Relaxed crystal structures

VReB2 (Amm2), relaxed in r2SCAN:
{"group": "Amm2", "cell": {"a": 3.004, "b": 3.055, "c": 8.193}, "sites": [["V", "2a", 0, 0, 0], ["Re", "2b", 0.5, 0, 0.2895], ["B", "2a", 0, 0, 0.6989], ["B", "2b", 0.5, 0, 0.5742]]}

ReIrB2 (P-6m2), relaxed in r2SCAN:
{"group": "P-6m2", "cell": {"a": 2.915, "c": 5.737}, "sites": [["Re", "1a", 0, 0, 0], ["Ir", "1b", 0, 0, 0.5], ["B", "2h", "1/3", "2/3", 0.2501]]}

OsIrB2 (Pmm2), relaxed in r2SCAN:
{"group": "Pmm2", "cell": {"a": 2.795, "b": 3.015, "c": 4.985}, "sites": [["Os", "1a", 0, 0, 0], ["Ir", "1b", 0, 0.5, 0.5009], ["B", "1c", 0.5, 0, 0.3322], ["B", "1d", 0.5, 0.5, 0.8439]]}

OsIrB2 (Imm2), relaxed in r2SCAN:
{"group": "Imm2", "cell": {"a": 5.579, "b": 2.997, "c": 5.021}, "sites": [["Os", "2a", 0, 0, 0], ["Ir", "2b", 0, 0.5, 0.4987], ["B", "4c", 0.251, 0, 0.3352]]}

OsIrB2 (P-6m2), relaxed in r2SCAN:
{"group": "P-6m2", "cell": {"a": 2.948, "c": 11.16}, "sites": [["Os", "2g", 0, 0, 0.1269], ["Ir", "2g", 0, 0, 0.3769], ["B", "1c", "1/3", "2/3", 0], ["B", "2h", "1/3", "2/3", 0.2505], ["B", "1d", "1/3", "2/3", 0.5]]}

OsIrB2 (P-6m2), relaxed in r2SCAN:
{"group": "P-6m2", "cell": {"a": 2.95, "c": 16.73}, "sites": [["Os", "1a", 0, 0, 0], ["Os", "2g", 0, 0, 0.1693], ["Ir", "2g", 0, 0, 0.3361], ["Ir", "1b", 0, 0, 0.5], ["B", "2h", "1/3", "2/3", 0.0837], ["B", "2h", "1/3", "2/3", 0.2512], ["B", "2h", "1/3", "2/3", 0.4174]]}

OsIrB2 (P-6m2), relaxed in r2SCAN:
{"group": "P-6m2", "cell": {"a": 2.951, "c": 27.882}, "sites": [["Os", "1a", 0, 0, 0], ["Os", "2g", 0, 0, 0.1017], ["Os", "2g", 0, 0, 0.2033], ["Ir", "2g", 0, 0, 0.3034], ["Ir", "2g", 0, 0, 0.4018], ["Ir", "1b", 0, 0, 0.5], ["B", "2h", "1/3", "2/3", 0.0507], ["B", "2h", "1/3", "2/3", 0.1517], ["B", "2h", "1/3", "2/3", 0.2522], ["B", "2h", "1/3", "2/3", 0.352], ["B", "2h", "1/3", "2/3", 0.4507]]}

OsIrB2 (P-6m2), relaxed in r2SCAN:
{"group": "P-6m2", "cell": {"a": 2.951, "c": 22.303}, "sites": [["Os", "2g", 0, 0, 0.0635], ["Os", "2g", 0, 0, 0.1905], ["Ir", "2g", 0, 0, 0.3157], ["Ir", "2g", 0, 0, 0.4386], ["B", "1c", "1/3", "2/3", 0], ["B", "2h", "1/3", "2/3", 0.1264], ["B", "2h", "1/3", "2/3", 0.2517], ["B", "2h", "1/3", "2/3", 0.3764], ["B", "1d", "1/3", "2/3", 0.5]]}
